Relaxed surfaces of La2GaAl3 (P-6m2)

Miller indices refer to the conventional cell with roughly a = 4.4 Å, c = 9.0 Å. A slab's termination, or an adsorbate's site, needn't be the most stable one. Unless it was free, the lattice is the bulk crystal's, which may come from another functional.

A (10-12) slab (9 Al, 3 Ga and 6 La atoms), relaxed in RPBE with the first 10 atoms held:
18
Lattice="4.4574 0 0 0 11.85 0 0 0 22.4732" pbc="T T F"
Al 0 5.398 6.701
Ga 2.229 11.363 6.781
La 0 1.741 7.08
La 2.229 7.704 7.094
Al 2.229 4.368 7.576
Al 0 10.274 7.574
Al 2.229 2.572 9.499
Ga 0 8.497 9.499
La 0 5.119 9.99
La 2.229 11.036 9.983
Al 0 1.757 10.564
Al 2.229 7.702 10.553
Ga 2.229 5.834 12.377
Al 0 11.77 12.441
La 2.229 2.536 12.915
La 0 8.424 12.907
Al 0 4.838 13.243
Al 2.229 10.698 13.248

A (10-12) slab with N added as an adsorbate (18 Al, 6 Ga, 12 La and 1 N atoms), relaxed in RPBE with the first 20 atoms held:
37
Lattice="8.9148 0 0 0 11.85 0 0 0 22.4732" pbc="T T F"
Al 0 4.868 6.73
Al 4.457 4.868 6.73
Al 2.229 10.738 6.731
Al 6.686 10.738 6.731
La 2.229 2.554 7.087
La 6.686 2.554 7.087
La 0 8.448 7.101
La 4.457 8.448 7.101
Ga 2.229 5.852 7.614
Ga 6.686 5.852 7.614
Al 0 11.802 7.559
Al 4.457 11.802 7.559
Al 0 1.733 9.499
Al 4.457 1.733 9.499
Al 2.229 7.658 9.499
Al 6.686 7.658 9.499
La 0 5.119 9.983
La 4.457 5.119 9.983
La 2.229 11.036 9.99
La 6.686 11.036 9.99
Ga 4.456 8.633 10.371
Al 2.228 2.536 10.541
Al 6.687 2.535 10.542
Ga -0.001 8.528 10.51
Al 4.459 10.404 12.299
Al 0.002 10.349 12.38
Al 2.156 4.287 12.461
Al 6.758 4.289 12.459
La 4.459 1.776 12.915
La 0 1.748 12.951
La 2.433 7.692 13.009
La 6.482 7.69 13.009
Ga 2.231 11.426 13.199
Ga 6.687 11.427 13.2
Al 0 5.43 13.329
Al 4.458 5.116 13.396
N 4.458 6.939 13.635

A (10-12) slab with N added as an adsorbate (18 Al, 6 Ga, 12 La and 1 N atoms), relaxed in RPBE with the first 20 atoms held:
37
Lattice="8.9148 0 0 0 11.85 0 0 0 22.4732" pbc="T T F"
Al 0 5.398 6.701
Al 4.457 5.398 6.701
Ga 2.229 11.363 6.781
Ga 6.686 11.363 6.781
La 0 1.741 7.08
La 4.457 1.741 7.08
La 2.229 7.704 7.094
La 6.686 7.704 7.094
Al 2.229 4.368 7.576
Al 6.686 4.368 7.576
Al 0 10.274 7.574
Al 4.457 10.274 7.574
Al 2.229 2.572 9.499
Al 6.686 2.572 9.499
Ga 0 8.497 9.499
Ga 4.457 8.497 9.499
La 0 5.119 9.99
La 4.457 5.119 9.99
La 2.229 11.036 9.983
La 6.686 11.036 9.983
Al 0 1.599 10.382
Al 4.457 1.726 10.548
Al 2.232 7.708 10.526
Al 6.683 7.708 10.526
Al 0 11.677 12.318
Ga 2.288 5.967 12.437
Ga 6.627 5.967 12.437
Al 4.457 11.726 12.409
La 0 8.445 12.883
La 4.457 8.445 12.932
La 2.027 2.568 13.001
La 6.888 2.568 13.001
Al 4.457 4.848 13.269
Al 2.229 10.691 13.26
Al 6.686 10.691 13.26
Al 0 5.174 13.364
N 0 3.357 13.597
